Relaxed surfaces of Sc5Ta2N8 (Cmcm)

Miller indices refer to the conventional cell with roughly a = 3.1 Å, b = 10.3 Å, c = 21.1 Å. A slab's termination, or an adsorbate's site, needn't be the most stable one. Unless it was free, the lattice is the bulk crystal's, which may come from another functional.

A (001) slab (16 N, 10 Sc and 4 Ta atoms), relaxed in r2SCAN with the first 16 atoms held:
30
Lattice="3.0872 0 0 1.5436 5.1791 0 0 0 34.5468" pbc="T T F"
Sc 1.544 3.763 12.031
N 1.544 0 12.687
Sc 3.087 1.416 13.343
N 1.544 2.8 14.092
Sc 3.087 4.252 14.764
N 3.087 0.53 15.409
Ta 1.544 1.83 16.161
N 3.087 3.18 16.623
N 1.544 0.868 17.923
Sc 1.544 4.43 17.923
N 3.087 3.18 19.223
Ta 1.544 1.83 19.685
N 3.087 0.53 20.438
Sc 3.087 4.252 21.083
N 1.544 2.8 21.755
Sc 3.087 1.416 22.504
N 3.087 4.388 7.527
Sc 3.087 0.518 7.92
N 1.544 1.965 8.683
Ta 3.087 3.365 9.107
N 1.544 4.681 9.925
Sc 1.544 0.958 10.666
N 3.087 2.374 11.311
N 3.087 5.177 23.16
Sc 1.544 3.798 23.761
N 3.087 2.353 24.584
Sc 1.544 0.842 25.328
N 1.544 4.628 25.834
Ta 3.087 3.171 26.395
N 1.544 2.172 27.045

A (130) slab (80 N, 50 Sc and 20 Ta atoms), relaxed in r2SCAN:
150
Lattice="6.9475 0 0 0 20.9466 0 0 0 27.5509" pbc="T T F"
N 4.521 5.237 7.55
Sc 2.415 5.237 7.895
N 0.27 3.926 8.1
N 0.27 6.548 8.1
Ta 5.303 3.524 8.31
Ta 5.303 6.95 8.31
N 3.223 2.763 8.464
N 3.223 7.711 8.464
Sc 1.109 2.122 8.575
Sc 1.109 8.351 8.575
N 5.927 1.428 8.703
N 5.927 9.046 8.703
Sc 3.89 0.74 8.949
Sc 3.89 9.733 8.949
N 1.814 0.016 9.136
N 1.814 10.458 9.136
Sc 6.677 11.098 9.341
Sc 6.677 20.322 9.341
N 4.615 11.895 9.572
N 4.615 19.525 9.572
Sc 2.501 12.5 9.778
Sc 2.501 18.92 9.778
Sc 0.259 5.237 9.934
N 2.47 5.237 9.905
N 0.308 13.105 9.974
N 0.308 18.315 9.974
N 5.216 3.937 10.209
N 5.216 6.536 10.209
Ta 5.353 13.807 10.367
Ta 5.353 17.613 10.367
Ta 3.127 3.414 10.49
Ta 3.127 7.06 10.49
N 3.268 14.321 10.524
N 3.268 17.098 10.524
N 6.05 15.71 10.633
N 1.186 2.707 10.69
N 1.186 7.766 10.69
Sc 6.025 2.062 10.909
Sc 6.025 8.412 10.909
Sc 1.373 15.71 10.864
N 3.892 1.394 11.022
N 3.892 9.079 11.022
Sc 1.829 0.648 11.245
Sc 1.829 9.826 11.245
N 6.692 0.015 11.428
N 6.692 10.458 11.428
Sc 4.604 11.083 11.662
Sc 4.604 20.337 11.662
N 2.545 11.854 11.869
N 2.545 19.566 11.869
N 0.385 5.237 12.13
Sc 0.466 12.504 12.072
Sc 0.466 18.916 12.072
Sc 5.089 5.237 12.22
N 5.311 13.213 12.213
N 5.311 18.207 12.213
N 3.171 3.932 12.508
N 3.171 6.541 12.508
Ta 3.219 13.959 12.529
Ta 3.219 17.461 12.529
Ta 1.096 3.454 12.743
Ta 1.096 7.02 12.743
N 1.223 14.428 12.743
N 1.223 16.992 12.743
N 6.053 2.712 12.999
N 6.053 7.762 12.999
Sc 6.252 15.71 13.093
Sc 3.955 2.068 13.189
Sc 3.955 8.405 13.189
N 3.998 15.71 13.159
N 1.828 1.403 13.357
N 1.828 9.07 13.357
Sc 6.721 0.648 13.577
Sc 6.721 9.825 13.577
N 4.635 0 13.775
N 4.635 10.473 13.775
Sc 2.55 11.122 13.974
Sc 2.55 20.298 13.974
N 0.494 11.877 14.194
N 0.494 19.543 14.194
N 5.272 5.237 14.392
Sc 5.315 12.541 14.362
Sc 5.315 18.879 14.362
Sc 3.019 5.237 14.458
N 3.217 13.185 14.552
N 3.217 18.235 14.552
N 1.099 3.955 14.808
N 1.099 6.519 14.808
Ta 1.227 13.927 14.808
Ta 1.227 17.493 14.808
Ta 6.051 3.486 15.022
Ta 6.051 6.988 15.022
N 6.099 14.405 15.043
N 6.099 17.015 15.043
N 3.959 2.74 15.338
N 3.959 7.734 15.338
Sc 4.182 15.71 15.331
N 1.938 15.71 15.421
Sc 1.857 2.031 15.479
Sc 1.857 8.443 15.479
N 6.725 1.381 15.681
N 6.725 9.093 15.681
Sc 4.666 0.609 15.889
Sc 4.666 9.864 15.889
N 2.579 10.488 16.123
N 2.579 20.932 16.123
Sc 0.494 11.121 16.306
Sc 0.494 20.299 16.306
N 5.378 11.867 16.528
N 5.378 19.553 16.528
Sc 3.245 12.535 16.641
Sc 3.245 18.885 16.641
Sc 0.95 5.237 16.686
N 3.221 5.237 16.918
N 1.137 13.18 16.861
N 1.137 18.24 16.861
N 6.003 3.848 17.027
N 6.003 6.625 17.027
Ta 6.143 13.887 17.061
Ta 6.143 17.533 17.061
Ta 3.917 3.334 17.184
Ta 3.917 7.14 17.184
N 4.055 14.41 17.342
N 4.055 17.009 17.342
N 2.015 2.632 17.577
N 2.015 7.842 17.577
Sc 2.064 15.71 17.617
N 6.8 15.71 17.646
Sc 6.769 2.027 17.773
Sc 6.769 8.446 17.773
N 4.656 1.421 17.979
N 4.656 9.052 17.979
Sc 2.594 0.624 18.21
Sc 2.594 9.849 18.21
N 0.509 10.489 18.415
N 0.509 20.931 18.415
Sc 5.38 11.213 18.602
Sc 5.38 20.207 18.602
N 3.343 11.901 18.848
N 3.343 19.519 18.848
Sc 1.214 12.595 18.976
Sc 1.214 18.825 18.976
N 6.048 13.236 19.087
N 6.048 18.184 19.087
Ta 3.967 13.997 19.241
Ta 3.967 17.423 19.241
N 2.053 14.399 19.45
N 2.053 17.021 19.45
Sc 6.855 15.71 19.656
N 4.749 15.71 20.001
